Relaxed structures from a DFT study of Ni on Si's site at the 30° Shockley partial in Si (Fd-3m)

They can include metastable forms and reference structures, such as a clean host or a free molecule. Learned potentials proposed many of the starting structures, and made any amorphous part.

The defect in the perfect supercell (NiSi575, net moment 2 μB), relaxed in r2SCAN:
576
Lattice="20.0042 -18.8602 0 20.0042 18.8602 0 0 0 15.3993" pbc="T T T"
Si 20.006 -16.502 0
Si 22.229 -15.715 0
Si 15.562 -13.357 0
Si 22.234 -13.357 -0.001
Si 17.786 -12.572 0
Si 24.459 -12.57 -0.001
Si 11.114 -10.215 0
Si 17.787 -10.215 0
Si 13.338 -9.43 0
Si 20.011 -9.429 -0.001
Si 13.338 -7.073 0
Si 20.014 -7.072 -0.001
Si 8.887 -6.288 0.001
Si 15.562 -6.288 0
Si 8.889 -3.931 0
Si 15.561 -3.931 0
Si 22.233 -3.928 -0.001
Si 28.907 -3.922 -0.001
Si 4.44 -3.145 0
Si 11.113 -3.147 0
Si 17.784 -3.145 0
Si 24.456 -3.142 -0.001
Si 31.127 -3.144 -0.001
Si 4.442 -0.788 0
Si 11.113 -0.79 0.001
Si 17.783 -0.787 0
Si 24.453 -0.784 0
Si 31.121 -0.782 0.003
Si 37.783 -0.786 0
Si -0.002 0 0
Si 6.665 -0.004 0
Si 13.337 -0.006 0.001
Si 20.006 0 0
Si 26.676 0.002 0
Si 33.342 0.003 0.001
Si 6.667 2.353 0.001
Si 13.337 2.351 0.001
Si 20.004 2.358 0.001
Si 26.674 2.359 0
Si 33.342 2.36 0.001
Si 8.889 3.136 0
Si 15.559 3.139 0.001
Si 22.227 3.144 0
Si 28.896 3.145 0
Si 35.565 3.146 0.001
Si 8.892 5.492 0.003
Si 15.557 5.496 0.002
Si 22.225 5.502 0.001
Si 28.895 5.502 0
Si 11.116 6.262 0.005
Si 17.777 6.287 0
Si 24.448 6.288 0
Si 31.118 6.288 0
Si 11.124 8.615 0.013
Si 17.771 8.646 -0.002
Si 24.445 8.645 0.001
Si 13.328 9.441 0.004
Si 19.995 9.431 -0.001
Si 26.669 9.43 0.001
Si 19.987 11.789 -0.002
Si 26.667 11.787 0
Si 22.214 12.573 0
Si 22.221 14.93 0
Si 17.772 15.716 0
Si 18.895 -15.715 1.925
Si 18.898 -13.358 1.924
Si 25.564 -13.361 1.925
Si 14.45 -12.572 1.925
Si 21.121 -12.572 1.924
Si 14.451 -10.215 1.925
Si 21.125 -10.214 1.923
Si 27.791 -10.218 1.926
Si 10.001 -9.43 1.926
Si 16.675 -9.43 1.925
Si 23.351 -9.428 1.922
Si 10 -7.073 1.926
Si 16.676 -7.073 1.924
Si 23.362 -7.07 1.916
Si 30.013 -7.072 1.93
Si 12.225 -6.288 1.926
Si 18.899 -6.287 1.923
Si 25.592 -6.284 1.911
Si 32.228 -6.292 1.915
Si 5.552 -3.93 1.925
Si 12.225 -3.931 1.925
Si 18.897 -3.93 1.924
Si 25.57 -3.927 1.923
Si 32.229 -3.933 1.926
Si 7.776 -3.146 1.925
Si 14.449 -3.147 1.926
Si 21.12 -3.143 1.924
Si 27.791 -3.14 1.924
Si 34.448 -3.142 1.924
Si 1.108 -0.787 1.925
Si 7.778 -0.789 1.925
Si 14.449 -0.79 1.926
Si 21.118 -0.785 1.925
Si 27.788 -0.783 1.924
Si 34.452 -0.785 1.926
Si 3.332 -0.001 1.925
Si 10.001 -0.004 1.925
Si 16.671 -0.003 1.926
Si 23.34 0.001 1.925
Si 30.008 0.006 1.927
Si 36.674 0.002 1.925
Si 3.334 2.356 1.925
Si 10.002 2.353 1.926
Si 16.671 2.355 1.926
Si 23.339 2.359 1.925
Si 30.007 2.363 1.926
Si 36.676 2.359 1.925
Si 5.557 3.142 1.925
Si 12.227 3.133 1.928
Si 18.892 3.144 1.926
Si 25.561 3.145 1.925
Si 32.23 3.146 1.926
Si 12.228 5.489 1.93
Si 18.89 5.502 1.925
Si 25.56 5.503 1.925
Si 32.231 5.503 1.925
Si 7.782 6.284 1.926
Si 14.447 6.281 1.927
Si 21.112 6.288 1.925
Si 27.783 6.288 1.925
Si 14.449 8.638 1.931
Si 21.108 8.646 1.924
Si 27.782 8.645 1.925
Si 10.007 9.43 1.923
Si 16.662 9.437 1.923
Si 23.332 9.431 1.925
Si 16.629 11.794 1.906
Si 23.328 11.788 1.924
Si 18.864 12.573 1.916
Si 25.553 12.573 1.925
Si 18.885 14.931 1.923
Si 21.109 15.715 1.925
Si 20.005 -16.502 3.85
Si 22.228 -15.717 3.85
Si 15.562 -13.358 3.85
Si 22.23 -13.359 3.85
Si 17.785 -12.572 3.85
Si 24.452 -12.574 3.85
Si 17.788 -10.215 3.849
Si 24.455 -10.216 3.849
Si 20.012 -9.429 3.848
Si 26.677 -9.43 3.849
Si 20.016 -7.072 3.846
Si 26.677 -7.072 3.849
Si 22.242 -6.286 3.843
Si 28.896 -6.286 3.85
Si 15.562 -3.932 3.85
Si 22.233 -3.929 3.848
Si 28.898 -3.928 3.849
Si 35.559 -3.927 3.85
Si 4.44 -3.145 3.85
Si 17.785 -3.145 3.85
Si 24.455 -3.143 3.848
Si 31.119 -3.142 3.849
Si 4.443 -0.788 3.85
Si 24.453 -0.785 3.849
Si 31.119 -0.784 3.85
Si 6.666 -0.003 3.85
Si 26.675 0.002 3.849
Si 6.668 2.355 3.85
Si 26.673 2.36 3.85
Si 35.565 3.145 3.85
Si 11.114 6.283 3.85
Si 17.778 6.289 3.85
Si 11.115 8.641 3.849
Si 17.774 8.648 3.849
Si 13.334 9.433 3.85
Si 19.997 9.432 3.85
Si 13.333 11.79 3.847
Si 19.985 11.789 3.844
Si 15.551 12.576 3.85
Si 22.212 12.573 3.847
Si 22.221 14.93 3.85
Si 17.777 15.718 3.85
Si 11.114 -10.215 3.85
Si 13.338 -9.43 3.85
Si 13.339 -7.073 3.85
Si 8.886 -6.288 3.851
Si 15.564 -6.289 3.85
Si 8.888 -3.931 3.85
Si 11.112 -3.147 3.85
Si 11.113 -0.79 3.85
Si 17.784 -0.788 3.85
Si 37.785 -0.785 3.85
Si -0.001 0 3.85
Si 13.337 -0.006 3.851
Si 20.006 0 3.85
Si 33.341 0.002 3.85
Si 13.338 2.35 3.852
Si 20.004 2.358 3.851
Si 33.342 2.36 3.85
Si 8.891 3.14 3.85
Si 15.559 3.139 3.852
Si 22.227 3.145 3.85
Si 28.895 3.147 3.851
Si 8.892 5.497 3.85
Si 15.558 5.497 3.853
Si 22.224 5.503 3.851
Si 28.895 5.504 3.851
Si 24.447 6.288 3.85
Si 31.119 6.289 3.85
Si 24.444 8.646 3.85
Si 26.668 9.431 3.85
Si 26.665 11.788 3.851
Si 18.894 -15.716 5.775
Si 18.896 -13.359 5.775
Si 25.563 -13.361 5.775
Si 14.45 -12.572 5.775
Si 21.118 -12.573 5.775
Si 14.452 -10.215 5.775
Si 21.121 -10.216 5.774
Si 27.787 -10.218 5.774
Si 10.001 -9.43 5.775
Si 16.676 -9.43 5.775
Si 23.343 -9.43 5.774
Si 10 -7.073 5.775
Si 16.679 -7.073 5.774
Si 23.343 -7.072 5.773
Si 30.008 -7.073 5.772
Si 12.225 -6.288 5.775
Si 18.905 -6.288 5.774
Si 25.563 -6.285 5.772
Si 32.227 -6.286 5.775
Si 5.552 -3.931 5.775
Si 12.225 -3.932 5.775
Si 18.898 -3.931 5.775
Si 25.564 -3.928 5.774
Si 32.228 -3.928 5.774
Si 7.776 -3.146 5.775
Si 14.45 -3.148 5.775
Si 21.121 -3.144 5.774
Si 27.786 -3.142 5.774
Si 34.45 -3.141 5.775
Si 1.109 -0.786 5.775
Si 7.778 -0.789 5.775
Si 14.45 -0.792 5.775
Si 21.119 -0.786 5.775
Si 27.786 -0.784 5.774
Si 34.451 -0.784 5.775
Si 3.332 -0.001 5.775
Si 10.001 -0.004 5.775
Si 16.672 -0.003 5.775
Si 23.341 0 5.774
Si 30.008 0.003 5.774
Si 36.674 0.001 5.775
Si 3.334 2.356 5.775
Si 10.002 2.354 5.775
Si 16.671 2.354 5.776
Si 23.339 2.358 5.775
Si 30.007 2.36 5.775
Si 36.675 2.359 5.775
Si 5.557 3.142 5.775
Si 12.225 3.139 5.775
Si 18.892 3.145 5.775
Si 25.561 3.145 5.775
Si 32.23 3.146 5.775
Si 12.225 5.497 5.775
Si 18.889 5.504 5.776
Si 25.559 5.503 5.775
Si 32.231 5.503 5.775
Si 7.781 6.285 5.774
Si 14.446 6.286 5.776
Si 21.112 6.289 5.776
Si 27.782 6.29 5.775
Si 14.444 8.644 5.777
Si 21.108 8.647 5.776
Si 27.781 8.646 5.775
Si 10.004 9.429 5.774
Si 16.665 9.432 5.776
Si 23.331 9.431 5.776
Si 16.662 11.789 5.777
Si 23.322 11.788 5.776
Si 18.884 12.574 5.776
Si 25.549 12.572 5.776
Si 18.887 14.932 5.775
Si 21.111 15.716 5.775
Si 20.005 -16.503 7.7
Si 22.227 -15.717 7.7
Si 15.562 -13.358 7.7
Si 22.229 -13.36 7.7
Si 17.785 -12.572 7.7
Si 24.452 -12.574 7.699
Si 11.114 -10.215 7.7
Si 17.788 -10.215 7.7
Si 24.455 -10.217 7.699
Si 13.338 -9.43 7.7
Si 20.012 -9.429 7.701
Si 26.676 -9.43 7.699
Si 13.339 -7.073 7.699
Si 20.015 -7.072 7.702
Si 26.675 -7.073 7.696
Si 8.886 -6.288 7.7
Si 15.564 -6.289 7.699
Si 22.24 -6.286 7.704
Si 28.893 -6.286 7.692
Si 8.889 -3.931 7.7
Si 15.562 -3.932 7.7
Si 22.232 -3.929 7.7
Si 28.897 -3.928 7.698
Si 35.559 -3.927 7.701
Si 4.44 -3.145 7.7
Si 11.112 -3.147 7.7
Si 17.785 -3.146 7.7
Si 24.454 -3.143 7.7
Si 31.118 -3.141 7.699
Si 4.443 -0.788 7.7
Si 11.113 -0.79 7.699
Si 17.784 -0.788 7.7
Si 24.453 -0.785 7.7
Si 31.118 -0.783 7.699
Si 37.784 -0.785 7.7
Si -0.002 0 7.7
Si 6.666 -0.003 7.7
Si 13.337 -0.006 7.699
Si 20.006 0 7.7
Si 26.674 0.002 7.699
Si 33.34 0.003 7.7
Si 6.668 2.355 7.7
Si 13.338 2.35 7.698
Si 20.004 2.358 7.7
Si 26.673 2.36 7.699
Si 33.342 2.36 7.7
Si 8.891 3.14 7.7
Si 15.559 3.141 7.7
Si 22.227 3.144 7.7
Si 28.895 3.147 7.699
Si 35.565 3.145 7.7
Si 8.892 5.497 7.699
Si 15.557 5.499 7.701
Si 22.224 5.502 7.7
Si 28.895 5.504 7.699
Si 11.114 6.283 7.699
Si 17.777 6.29 7.702
Si 24.447 6.288 7.7
Si 31.119 6.288 7.7
Si 11.114 8.64 7.699
Si 17.773 8.648 7.704
Si 24.445 8.646 7.701
Si 13.333 9.433 7.704
Si 19.996 9.432 7.703
Si 26.668 9.431 7.7
Si 13.332 11.79 7.702
Si 19.982 11.789 7.71
Si 26.665 11.788 7.7
Si 15.55 12.576 7.704
Si 22.21 12.573 7.705
Si 22.22 14.93 7.701
Si 17.777 15.718 7.701
Si 18.895 -15.715 9.625
Si 18.897 -13.358 9.625
Si 25.563 -13.361 9.624
Si 14.45 -12.572 9.625
Si 21.121 -12.572 9.625
Si 14.451 -10.215 9.625
Si 21.125 -10.214 9.626
Si 27.79 -10.219 9.621
Si 10.001 -9.43 9.625
Si 16.675 -9.43 9.625
Si 23.35 -9.428 9.627
Si 10.001 -7.073 9.624
Si 16.676 -7.073 9.625
Si 23.359 -7.071 9.631
Si 30.007 -7.073 9.61
Si 12.225 -6.288 9.624
Si 18.9 -6.287 9.626
Si 25.588 -6.284 9.633
Si 32.221 -6.289 9.63
Si 5.552 -3.93 9.625
Si 12.225 -3.931 9.624
Si 18.897 -3.93 9.625
Si 25.569 -3.927 9.625
Si 32.227 -3.93 9.622
Si 7.776 -3.146 9.625
Si 14.449 -3.147 9.624
Si 21.12 -3.143 9.625
Si 27.789 -3.14 9.623
Si 34.447 -3.142 9.626
Si 1.108 -0.787 9.625
Si 7.778 -0.789 9.625
Si 14.449 -0.79 9.624
Si 21.118 -0.785 9.625
Si 27.787 -0.782 9.624
Si 34.451 -0.784 9.624
Si 3.331 -0.002 9.625
Si 10.001 -0.005 9.624
Si 16.672 -0.003 9.624
Si 23.34 0.001 9.625
Si 30.008 0.006 9.623
Si 36.674 0.001 9.625
Si 3.334 2.356 9.625
Si 10.002 2.353 9.624
Si 16.671 2.355 9.625
Si 23.339 2.359 9.625
Si 30.007 2.363 9.624
Si 36.676 2.359 9.625
Si 5.557 3.141 9.625
Si 12.227 3.133 9.622
Si 18.892 3.144 9.625
Si 25.561 3.145 9.625
Si 32.23 3.146 9.625
Si 12.227 5.488 9.619
Si 18.89 5.502 9.626
Si 25.56 5.502 9.625
Si 32.231 5.503 9.625
Si 7.782 6.284 9.624
Si 14.445 6.284 9.627
Si 21.112 6.288 9.626
Si 27.783 6.288 9.625
Si 14.447 8.643 9.625
Si 21.108 8.646 9.627
Si 27.782 8.645 9.625
Si 10.005 9.429 9.623
Si 16.661 9.438 9.631
Si 23.332 9.431 9.626
Si 23.329 11.788 9.627
Si 18.859 12.574 9.638
Si 25.553 12.573 9.626
Si 18.884 14.931 9.628
Si 21.108 15.715 9.626
Si 16.622 11.795 9.651
Si 22.229 -15.715 11.55
Si 15.562 -13.357 11.55
Si 17.785 -12.572 11.55
Si 11.114 -10.215 11.55
Si 17.787 -10.215 11.55
Si 13.338 -9.43 11.55
Si 20.011 -9.429 11.55
Si 13.338 -7.073 11.549
Si 8.888 -6.288 11.55
Si 15.562 -6.288 11.55
Si 8.889 -3.931 11.55
Si 15.561 -3.931 11.549
Si 22.233 -3.928 11.55
Si 28.905 -3.921 11.547
Si 11.113 -3.147 11.549
Si 17.784 -3.145 11.549
Si 24.456 -3.142 11.549
Si 4.442 -0.788 11.55
Si 11.113 -0.79 11.549
Si 17.783 -0.787 11.55
Si 24.453 -0.784 11.549
Si 31.121 -0.782 11.547
Si 6.665 -0.004 11.55
Si 13.337 -0.006 11.549
Si 20.006 0 11.549
Si 26.675 0.002 11.549
Si 33.342 0.002 11.55
Si 6.667 2.353 11.549
Si 13.337 2.351 11.549
Si 20.004 2.358 11.55
Si 26.673 2.359 11.55
Si 33.342 2.36 11.55
Si 8.889 3.135 11.549
Si 15.559 3.139 11.55
Si 22.227 3.144 11.55
Si 35.565 3.146 11.55
Si 8.89 5.491 11.547
Si 11.114 6.259 11.544
Si 24.448 6.288 11.55
Si 31.119 6.288 11.55
Si 11.119 8.611 11.534
Si 26.669 9.43 11.55
Si 20.006 -16.502 11.55
Si 22.234 -13.357 11.55
Si 24.458 -12.57 11.55
Si 24.465 -10.212 11.552
Si 26.693 -9.423 11.55
Si 20.014 -7.072 11.55
Si 26.714 -7.067 11.563
Si 22.239 -6.285 11.55
Si 28.958 -6.277 11.559
Si 35.551 -3.93 11.553
Si 4.44 -3.146 11.55
Si 31.126 -3.144 11.55
Si 37.782 -0.786 11.551
Si -0.002 0 11.55
Si 28.896 3.145 11.55
Si 15.557 5.496 11.551
Si 22.225 5.502 11.55
Si 28.895 5.502 11.55
Si 17.777 6.287 11.551
Si 17.772 8.646 11.554
Si 24.446 8.645 11.55
Si 13.321 9.439 11.556
Si 19.995 9.431 11.552
Si 13.22 11.814 11.61
Si 19.987 11.789 11.553
Si 26.667 11.787 11.55
Si 15.474 12.574 11.585
Si 22.214 12.573 11.551
Si 22.22 14.93 11.551
Si 17.772 15.716 11.551
Si 18.896 -15.713 13.475
Si 18.898 -13.356 13.475
Si 25.573 -13.351 13.474
Si 14.45 -12.572 13.475
Si 21.122 -12.571 13.475
Si 14.45 -10.215 13.475
Si 21.125 -10.213 13.474
Si 27.808 -10.201 13.474
Si 10.001 -9.43 13.475
Si 16.674 -9.43 13.475
Si 23.35 -9.427 13.474
Si 10.001 -7.073 13.475
Si 16.675 -7.073 13.474
Si 23.355 -7.07 13.474
Si 30.14 -7.044 13.46
Si 12.225 -6.288 13.475
Si 18.899 -6.287 13.474
Si 25.583 -6.282 13.473
Si 5.552 -3.931 13.475
Si 12.225 -3.931 13.475
Si 18.897 -3.929 13.474
Si 25.57 -3.925 13.474
Si 32.231 -3.887 13.474
Si 7.776 -3.147 13.475
Si 14.449 -3.147 13.475
Si 21.12 -3.143 13.474
Si 27.792 -3.141 13.473
Si 34.448 -3.139 13.476
Si 1.109 -0.785 13.475
Si 7.777 -0.79 13.475
Si 14.449 -0.79 13.475
Si 21.118 -0.785 13.474
Si 27.788 -0.784 13.474
Si 34.453 -0.779 13.475
Si 3.333 0.001 13.475
Si 10.001 -0.006 13.475
Si 16.671 -0.003 13.475
Si 23.34 0.001 13.474
Si 30.011 -0.001 13.475
Si 36.676 0.006 13.475
Si 3.337 2.361 13.475
Si 10.001 2.351 13.475
Si 16.67 2.355 13.475
Si 23.339 2.359 13.475
Si 30.009 2.357 13.475
Si 36.678 2.363 13.475
Si 5.562 3.147 13.475
Si 12.225 3.133 13.475
Si 18.892 3.143 13.475
Si 25.561 3.145 13.475
Si 32.231 3.145 13.475
Si 12.224 5.487 13.475
Si 18.89 5.501 13.475
Si 25.56 5.502 13.475
Si 32.23 5.502 13.475
Si 7.798 6.294 13.474
Si 14.444 6.277 13.476
Si 21.112 6.288 13.475
Si 27.783 6.288 13.475
Si 14.438 8.635 13.478
Si 21.109 8.645 13.475
Si 27.782 8.645 13.475
Si 10.059 9.432 13.473
Si 16.655 9.435 13.476
Si 23.333 9.43 13.475
Ni 12.217 11.045 13.472
Si 16.637 11.793 13.477
Si 23.329 11.788 13.475
Si 18.868 12.573 13.475
Si 25.554 12.572 13.475
Si 18.884 14.931 13.475
Si 21.108 15.716 13.475
Si 13.235 11.813 15.337
Si 24.465 -10.211 15.396
Si 26.694 -9.422 15.398
Si 26.722 -7.066 15.38
Si 22.239 -6.285 15.397
Si 28.97 -6.277 15.377
Si 35.552 -3.933 15.398
Si 15.483 12.571 15.375
